Relaxed structures: R-3m RbNdO2(10-14) on I-42d CuGaS2(110)

3 cells of RbNdO2(10-14) on 2 of CuGaS2(110), with [20-2-1] along [1-10]; the film is strained by −3.2% and −4.0% in the plane and +3.5% along its normal. The learned potential PET-MAD placed the film on the substrate, for up to three pairs of terminations. DFT then relaxed up to 6 Å on each side of the interface, with the rest of the substrate held and the rest of the film rigid, and the same atoms of each slab alone.

The interface (24 Cu, 24 Ga, 21 Nd, 42 O, 21 Rb and 48 S atoms), relaxed in r2SCAN+rVV10:
180
Lattice="4.3727 6.0972 0 -8.5019 6.0972 0 0 0 56" pbc="T T F"
S -3.189 2.337 7.379
S -5.254 8.434 7.379
S -7.486 5.406 7.704
S -1.048 5.406 7.704
Cu -1.369 3.237 8.232
Ga -5.573 6.471 8.224
Ga 0.864 6.471 8.224
Cu -3.434 9.334 8.232
Cu -6.149 8.968 9.401
Cu 0.289 8.968 9.401
S 0.088 2.283 9.611
S -4.242 5.25 9.579
S 2.195 5.25 9.579
Ga -2.126 6.092 9.576
Ga 4.312 6.092 9.576
S -1.976 8.38 9.611
S -3.174 2.287 11.445
Cu -5.294 6.093 11.44
Cu 1.143 6.093 11.44
S -5.239 8.384 11.445
Ga -1.013 3.061 11.455
S -7.455 5.346 11.462
S -1.018 5.346 11.462
Ga -3.078 9.158 11.455
Cu 0 0 13.331
S 0.029 2.285 13.333
Ga -4.251 3.049 13.331
Ga 2.186 3.049 13.331
S -4.22 5.337 13.329
S 2.218 5.337 13.329
Cu -2.065 6.097 13.331
S -2.035 8.382 13.333
S -3.187 2.288 15.209
Cu -1.032 3.049 15.207
S -1.003 5.334 15.205
Ga -5.283 6.097 15.207
Ga 1.154 6.097 15.207
S -5.252 8.385 15.209
Cu -3.097 9.146 15.207
S -3.067 11.431 15.205
Ga 0 0 17.083
S 0.031 2.288 17.081
Cu -4.251 3.049 17.083
Cu 2.186 3.049 17.083
S -4.221 5.334 17.084
S 2.216 5.334 17.084
Ga -2.065 6.097 17.083
S -2.033 8.385 17.081
Ga -1.032 3.049 18.959
S -7.438 5.337 18.96
S -1.001 5.337 18.96
Cu -5.283 6.097 18.959
Cu 1.154 6.097 18.959
S -5.254 8.382 18.957
S 1.183 8.382 18.957
Ga -3.097 9.146 18.959
Cu 0 0 20.834
S 0.029 2.285 20.836
Ga -4.251 3.049 20.834
Ga 2.186 3.049 20.834
S -4.22 5.337 20.833
S 2.218 5.337 20.833
Cu -2.065 6.097 20.834
S -2.035 8.382 20.836
S -3.187 2.288 22.712
Cu -1.032 3.049 22.71
S -1.003 5.334 22.708
Ga -5.283 6.097 22.71
Ga 1.154 6.097 22.71
S -5.252 8.385 22.712
Cu -3.097 9.146 22.71
S -3.067 11.431 22.708
Ga 0.002 0.002 24.569
S -0.02 2.286 24.583
Cu 2.136 3.043 24.593
S -4.185 5.302 24.566
S 2.213 5.339 24.602
Ga -2.045 6.114 24.586
S -2.018 8.394 24.575
Cu 0.16 9.101 24.675
Ga -1.212 3.009 26.428
S -7.37 5.338 26.403
S -5.215 8.311 26.39
S -0.973 5.296 26.455
Cu -5.162 5.992 26.495
Ga -3.074 9.15 26.469
Cu 1.265 5.962 26.643
S 1.072 8.296 26.633
Ga 1.893 3.473 27.589
Cu -2.479 6.158 27.843
Cu 4.081 6.269 27.817
S 0.045 2.352 28.235
S -2.167 8.331 28.349
S -4.385 5.308 28.475
S 2.272 5.359 28.643
Ga 0.012 9.165 28.628
O 0.367 8.569 30.305
Rb -6.772 7.496 30.94
Rb -1.213 3.482 31.012
Nd 1 6.434 31.438
Rb -4.047 5.462 31.537
O 3.263 6.8 31.5
Nd -1.957 8.529 31.463
O -2.359 10.775 31.508
Nd -4.64 10.679 31.553
O 1.46 4.218 31.769
O -1.345 6.254 31.806
O -4.185 8.289 31.774
O 0.95 6.502 33.768
O -1.851 8.517 33.793
O -4.739 10.536 33.855
Nd 1.418 4.148 34.145
Rb -0.717 1.145 34.174
Rb -6.428 5.216 34.22
Nd -1.373 6.213 34.165
Nd -4.228 8.243 34.184
Rb -3.535 3.171 34.279
O -0.9 3.932 34.517
O -3.708 5.954 34.498
O -6.527 8.001 34.52
O 1.439 4.198 36.614
O -1.395 6.23 36.614
O -4.229 8.263 36.614
Nd -0.88 3.912 36.921
Nd -3.714 5.944 36.921
Rb 1.31 6.958 36.921
Nd -6.548 7.977 36.921
Rb -1.524 8.991 36.921
Rb -4.358 11.023 36.921
O -0.364 1.591 37.228
O -3.198 3.623 37.228
O -6.032 5.656 37.228
O -0.939 3.874 39.353
O -3.773 5.907 39.353
O -6.607 7.939 39.353
Nd -0.423 1.556 39.66
Nd -3.257 3.589 39.66
Rb 1.766 4.603 39.66
Nd -6.091 5.621 39.66
Rb -1.068 6.635 39.66
Rb -3.902 8.668 39.66
O 1.631 7.365 39.968
O -1.203 9.397 39.968
O -4.037 11.43 39.968
O -0.483 1.519 42.092
O -3.317 3.551 42.092
O -6.151 5.583 42.092
Rb -0.612 4.279 42.4
Rb -3.446 6.312 42.4
Nd 1.572 7.33 42.4
Rb -6.28 8.344 42.4
Nd -1.262 9.363 42.4
Nd -4.096 11.395 42.4
O 2.087 5.009 42.707
O -0.747 7.042 42.707
O -3.581 9.074 42.707
O 1.546 7.279 44.868
O -1.288 9.311 44.868
O -4.122 11.344 44.868
Rb -0.167 1.896 45.241
Rb -3.001 3.929 45.241
Rb -5.835 5.961 45.241
Nd 2.063 5.004 45.257
Nd -0.771 7.036 45.257
Nd -3.605 9.069 45.257
O -0.306 4.694 45.568
O -3.14 6.726 45.568
O -5.974 8.759 45.568
O 1.983 4.89 47.691
O -0.851 6.923 47.691
O -3.685 8.955 47.691
Nd -0.409 4.544 47.931
Nd -3.243 6.576 47.931
Nd -6.077 8.609 47.931
O 0.126 2.3 48.086
O -2.708 4.332 48.086
O -5.542 6.364 48.086
Rb 1.81 7.639 48.453
Rb -1.024 9.671 48.453
Rb -3.858 11.704 48.453

The strained slab of R-3m RbNdO2(10-14) alone (21 Nd, 42 O and 21 Rb atoms), relaxed in r2SCAN+rVV10:
84
Lattice="4.3727 6.0972 0 -8.5019 6.0972 0 0 0 30.72" pbc="T T F"
Rb -1.187 3.495 6.771
Rb -4.021 5.527 6.773
Rb -6.856 7.559 6.775
O 3.312 6.777 7.071
O 0.478 8.809 7.072
O -2.356 10.841 7.071
Nd 1.026 6.582 7.307
Nd -1.808 8.614 7.307
Nd -4.642 10.646 7.307
O 1.485 4.23 7.463
O -1.349 6.262 7.462
O -4.183 8.294 7.463
O 0.933 6.451 9.579
O -1.9 8.484 9.578
O -4.734 10.516 9.578
Rb -0.735 1.13 9.898
Rb -3.569 3.162 9.899
Nd 1.402 4.114 9.864
Rb -6.403 5.195 9.897
Nd -1.432 6.146 9.864
Nd -4.265 8.179 9.864
O -0.904 3.89 10.208
O -3.738 5.923 10.208
O -6.572 7.955 10.207
O 1.395 4.133 12.315
O -1.439 6.165 12.315
O -4.273 8.197 12.315
Nd -0.923 3.847 12.623
Nd -3.757 5.879 12.623
Rb 1.266 6.893 12.623
Nd -6.591 7.912 12.623
Rb -1.568 8.926 12.623
Rb -4.402 10.958 12.623
O -0.408 1.526 12.93
O -3.242 3.558 12.93
O -6.076 5.591 12.93
O -0.983 3.809 15.055
O -3.816 5.842 15.055
O -6.651 7.874 15.055
Nd -0.467 1.491 15.362
Nd -3.301 3.524 15.362
Rb 1.723 4.538 15.362
Nd -6.135 5.556 15.362
Rb -1.111 6.57 15.362
Rb -3.945 8.602 15.362
O 1.587 7.3 15.67
O -1.247 9.332 15.67
O -4.081 11.365 15.67
O -0.526 1.454 17.794
O -3.36 3.486 17.794
O -6.194 5.518 17.794
Rb -0.655 4.214 18.102
Rb -3.489 6.247 18.102
Nd 1.528 7.265 18.102
Rb -6.323 8.279 18.102
Nd -1.306 9.298 18.102
Nd -4.14 11.33 18.102
O 2.044 4.944 18.409
O -0.79 6.976 18.409
O -3.624 9.009 18.409
O 1.503 7.214 20.569
O -1.331 9.246 20.569
O -4.165 11.279 20.569
Rb -0.211 1.831 20.942
Rb -3.045 3.864 20.942
Rb -5.879 5.896 20.942
Nd 2.02 4.938 20.959
Nd -0.814 6.971 20.959
Nd -3.648 9.003 20.959
O -0.349 4.629 21.27
O -3.183 6.661 21.27
O -6.017 8.694 21.27
O 1.94 4.825 23.392
O -0.894 6.857 23.392
O -3.728 8.89 23.392
Nd -0.453 4.479 23.633
Nd -3.287 6.511 23.633
Nd -6.121 8.544 23.633
O 0.083 2.234 23.788
O -2.751 4.267 23.788
O -5.585 6.299 23.788
Rb 1.767 7.574 24.155
Rb -1.067 9.606 24.155
Rb -3.901 11.639 24.155
